Relaxed structures: Fm-3m CaS(100) on P-3m1 Sm2O2S(0001)

5 cells of CaS(100) on 6 of Sm2O2S(0001), with [011] along [11-20]; the film is strained by +0.6% and −3.2% in the plane and +0.7% along its normal. The learned potential PET-MAD placed the film on the substrate, for up to three pairs of terminations. DFT then relaxed up to 6 Å on each side of the interface, with the rest of the substrate held and the rest of the film rigid, and the same atoms of each slab alone.

The interface (35 Ca, 36 O, 53 S and 36 Sm atoms), relaxed in r2SCAN+rVV10:
160
Lattice="3.8919 0 0 0 20.223 0 0 0 51.2" pbc="T T F"
O 3.891 2.246 6.803
O 1.945 5.616 6.803
O 3.891 8.987 6.803
O 1.945 12.357 6.803
O 3.891 15.728 6.803
O 1.945 19.098 6.803
Sm 1.945 1.122 7.358
Sm 3.891 4.492 7.358
Sm 1.945 7.863 7.358
Sm 3.891 11.233 7.358
Sm 1.945 14.604 7.358
Sm 3.891 17.974 7.358
S 3.889 0.001 9.207
S 1.944 3.371 9.207
S 3.889 6.742 9.207
S 1.944 10.112 9.207
S 3.889 13.483 9.207
S 1.944 16.853 9.207
Sm 3.888 2.245 11.054
Sm 1.942 5.616 11.054
Sm 3.888 8.986 11.054
Sm 1.942 12.357 11.054
Sm 3.888 15.727 11.054
Sm 1.942 19.098 11.054
O 1.946 1.123 11.589
O 0 4.494 11.589
O 1.946 7.864 11.589
O 0 11.235 11.589
O 1.946 14.605 11.589
O 0 17.976 11.589
O 0 2.247 13.325
O 1.946 5.617 13.325
O 0 8.988 13.325
O 1.946 12.358 13.325
O 0 15.729 13.325
O 1.946 19.099 13.325
Sm 1.946 1.123 13.928
Sm 0 4.494 13.928
Sm 1.946 7.864 13.928
Sm 0 11.235 13.928
Sm 1.946 14.605 13.928
Sm 0 17.976 13.928
S 0 0 15.817
S 1.946 3.37 15.817
S 0 6.741 15.817
S 1.946 10.111 15.817
S 0 13.482 15.817
S 1.946 16.852 15.817
Sm 0 2.247 17.707
Sm 1.946 5.617 17.707
Sm 0 8.988 17.707
Sm 1.946 12.358 17.707
Sm 0 15.729 17.707
Sm 1.946 19.099 17.707
O 1.946 1.123 18.309
O 0 4.494 18.309
O 1.946 7.864 18.309
O 0 11.235 18.309
O 1.946 14.605 18.309
O 0 17.976 18.309
O 0 2.247 20.045
O 1.946 5.617 20.045
O 0 8.988 20.045
O 1.946 12.358 20.045
O 0 15.729 20.045
O 1.946 19.099 20.045
Sm 3.888 11.234 20.611
Sm 1.952 14.623 20.598
Sm 0 17.989 20.641
Sm 1.946 1.11 20.683
Sm 3.889 4.482 20.68
Sm 1.947 7.86 20.66
S 0.028 13.462 22.345
S 1.907 10.115 22.529
S 1.959 16.875 22.451
S 0.01 6.792 22.645
S 3.871 20.189 22.61
S 1.937 3.367 22.651
Sm 2.051 12.455 24.178
Sm 3.838 15.617 24.207
Sm 3.736 2.209 24.593
Sm 2.074 5.764 24.597
Sm 3.687 9.246 24.566
Sm 2.104 18.916 24.558
O 1.85 14.586 24.682
O 0.158 11.55 24.989
O 0.28 17.66 25.077
O 1.611 0.864 25.192
O 0.284 4.472 25.183
O 1.649 8.093 25.17
Ca 0.81 12.367 27.445
Ca 0.995 0.426 27.511
S 2.941 2.385 27.501
Ca 0.868 4.333 27.525
S 2.869 6.282 27.48
S 2.899 10.257 27.465
S 2.937 14.496 27.466
Ca 0.876 16.617 27.464
S 2.781 18.647 27.518
Ca 1.06 8.265 27.55
Ca 2.884 10.389 30.325
S 0.935 12.413 30.294
Ca 2.88 14.472 30.285
S 0.924 16.515 30.317
Ca 2.865 18.539 30.345
S 0.93 0.341 30.36
Ca 2.888 2.338 30.368
S 0.94 4.348 30.364
Ca 2.884 6.346 30.367
S 0.94 8.357 30.36
Ca 0.934 0.305 33.186
S 2.88 2.328 33.186
Ca 0.934 4.35 33.186
S 2.88 6.372 33.186
Ca 0.934 8.394 33.186
S 2.88 10.417 33.186
Ca 0.934 12.439 33.186
S 2.88 14.461 33.186
Ca 0.934 16.484 33.186
S 2.88 18.506 33.186
S 0.934 0.305 36.047
Ca 2.88 2.328 36.047
S 0.934 4.35 36.047
Ca 2.88 6.372 36.047
S 0.934 8.394 36.047
Ca 2.88 10.417 36.047
S 0.934 12.439 36.047
Ca 2.88 14.461 36.047
S 0.934 16.484 36.047
Ca 2.88 18.506 36.047
Ca 0.934 0.305 38.908
S 2.88 2.328 38.908
Ca 0.934 4.35 38.908
S 2.88 6.372 38.908
Ca 0.934 8.394 38.908
S 2.88 10.417 38.908
Ca 0.934 12.439 38.908
S 2.88 14.461 38.908
Ca 0.934 16.484 38.908
S 2.88 18.506 38.908
S 0.935 0.304 41.74
S 0.935 4.349 41.74
S 0.935 8.394 41.74
S 0.935 12.438 41.74
S 0.935 16.483 41.74
Ca 2.882 2.326 41.776
Ca 2.882 6.371 41.776
Ca 2.882 10.415 41.776
Ca 2.882 14.46 41.776
Ca 2.882 18.505 41.776
Ca 0.938 0.302 44.546
Ca 0.938 4.347 44.546
Ca 0.938 8.392 44.546
Ca 0.938 12.436 44.546
Ca 0.938 16.481 44.546
S 2.884 2.325 44.628
S 2.884 6.37 44.628
S 2.884 10.415 44.628
S 2.884 14.459 44.628
S 2.884 18.504 44.628

The strained slab of Fm-3m CaS(100) alone (35 Ca and 35 S atoms), relaxed in r2SCAN+rVV10:
70
Lattice="3.8919 0 0 0 20.223 0 0 0 30.24" pbc="T T F"
S 2.872 2.333 6.537
S 2.872 6.377 6.537
S 2.872 10.422 6.537
S 2.872 14.466 6.537
S 2.872 18.511 6.537
Ca 0.926 0.31 6.631
Ca 0.926 4.355 6.631
Ca 0.926 8.399 6.631
Ca 0.926 12.444 6.631
Ca 0.926 16.489 6.631
S 0.925 0.311 9.421
Ca 2.871 2.333 9.399
S 0.925 4.356 9.421
Ca 2.871 6.378 9.399
S 0.925 8.4 9.421
Ca 2.871 10.423 9.399
S 0.925 12.445 9.421
Ca 2.871 14.467 9.399
S 0.925 16.49 9.421
Ca 2.871 18.512 9.399
Ca 0.925 0.312 12.26
S 2.871 2.335 12.26
Ca 0.925 4.357 12.26
S 2.871 6.379 12.26
Ca 0.925 8.402 12.26
S 2.871 10.424 12.26
Ca 0.925 12.446 12.26
S 2.871 14.468 12.26
Ca 0.925 16.491 12.26
S 2.871 18.513 12.26
S 0.925 0.312 15.121
Ca 2.871 2.335 15.121
S 0.925 4.357 15.121
Ca 2.871 6.379 15.121
S 0.925 8.402 15.121
Ca 2.871 10.424 15.121
S 0.925 12.446 15.121
Ca 2.871 14.468 15.121
S 0.925 16.491 15.121
Ca 2.871 18.513 15.121
Ca 0.925 0.312 17.982
S 2.871 2.335 17.982
Ca 0.925 4.357 17.982
S 2.871 6.379 17.982
Ca 0.925 8.402 17.982
S 2.871 10.424 17.982
Ca 0.925 12.446 17.982
S 2.871 14.468 17.982
Ca 0.925 16.491 17.982
S 2.871 18.513 17.982
S 0.925 0.311 20.814
Ca 2.872 2.333 20.849
S 0.925 4.356 20.814
Ca 2.872 6.378 20.849
S 0.925 8.401 20.814
Ca 2.872 10.422 20.849
S 0.925 12.445 20.814
Ca 2.872 14.467 20.849
S 0.925 16.49 20.814
Ca 2.872 18.512 20.849
Ca 0.928 0.309 23.62
Ca 0.928 4.354 23.62
Ca 0.928 8.399 23.62
Ca 0.928 12.443 23.62
Ca 0.928 16.488 23.62
S 2.874 2.333 23.702
S 2.874 6.377 23.702
S 2.874 10.422 23.702
S 2.874 14.466 23.702
S 2.874 18.511 23.702
